Relaxed surfaces of Ni3Co3C (P-31m)

Miller indices refer to the conventional cell with roughly a = 4.5 Å, c = 8.1 Å. A slab's termination, or an adsorbate's site, needn't be the most stable one. Unless it was free, the lattice is the bulk crystal's, which may come from another functional.

A (0001) slab (8 C, 24 Co and 24 Ni atoms), relaxed in r2SCAN:
56
Lattice="4.417 0 0 0 7.6504 0 0 0 30.829" pbc="T T F"
C 3.793 4.306 8.011
C 1.584 7.169 8.011
Ni 3.198 0.198 8.244
Ni 0.973 1.248 8.166
Ni 3.182 2.578 8.166
Ni 0.99 3.627 8.244
Ni 2.463 5.468 8.211
Ni 0.254 6.007 8.211
Co 3.658 3.925 10.129
Co 1.45 7.55 10.129
Co 3.744 1.346 10.233
Co 1.535 2.479 10.233
Co 1.422 5.052 10.336
Co 3.631 6.423 10.336
Co 0.754 1.24 12.146
Co 2.963 2.586 12.146
Co 2.918 0.044 12.161
Co 0.709 3.781 12.161
Co 2.933 5.087 12.187
Co 0.725 6.389 12.187
Ni 3.685 1.279 14.236
Ni 1.476 2.546 14.236
Ni 3.677 3.826 14.266
Ni 1.46 5.096 14.253
Ni 3.668 6.379 14.253
Ni 1.469 7.65 14.266
C 2.218 1.284 15.402
C 0.009 2.541 15.402
C 4.402 5.11 15.414
C 2.193 6.366 15.414
Ni 2.942 0.001 16.549
Ni 0.734 3.824 16.549
Ni 0.743 1.271 16.562
Ni 2.951 2.554 16.562
Ni 2.935 5.104 16.579
Ni 0.726 6.371 16.579
Co 3.686 1.262 18.629
Co 1.477 2.563 18.629
Co 3.702 3.87 18.654
Co 1.448 5.065 18.669
Co 3.657 6.411 18.669
Co 1.493 7.606 18.654
Co 0.78 1.227 20.479
Co 2.989 2.598 20.479
Co 2.875 5.171 20.583
Co 0.667 6.304 20.583
Co 2.961 0.1 20.686
Co 0.753 3.725 20.686
Ni 4.157 1.643 22.604
Ni 1.948 2.182 22.604
Ni 3.421 4.023 22.571
Ni 1.23 5.073 22.649
Ni 3.438 6.403 22.649
Ni 1.213 7.452 22.571
C 2.827 0.481 22.804
C 0.618 3.344 22.804

A (0001) slab (4 C, 12 Co and 12 Ni atoms, net moment 0.7 μB), relaxed in r2SCAN with the first 11 atoms held:
28
Lattice="4.417 0 0 -2.2085 3.8252 0 0 0 28.7387" pbc="T T F"
C 2.208 1.275 12.169
C 0 2.55 12.169
Ni 2.945 0 13.324
Ni 0.736 1.274 13.324
Ni -1.473 2.551 13.324
Co 1.47 0 15.415
Co -0.735 1.273 15.415
Co 1.473 2.552 15.415
Co 2.947 0 17.328
Co 0.735 1.273 17.328
Co -1.473 2.552 17.328
Co 1.473 0 7.051
Co -0.737 1.276 7.051
Co 1.472 2.549 7.051
Co 2.949 0 8.923
Co 0.734 1.272 8.923
Co -1.474 2.553 8.923
Ni 1.477 0 11.009
Ni -0.738 1.279 11.009
Ni 1.47 2.546 11.009
Ni 1.485 0 19.401
Ni -0.743 1.286 19.401
Ni 1.466 2.539 19.401
C 2.208 1.275 20.615
C 0 2.55 20.615
Ni 2.962 0 21.696
Ni 0.728 1.26 21.696
Ni -1.481 2.565 21.696
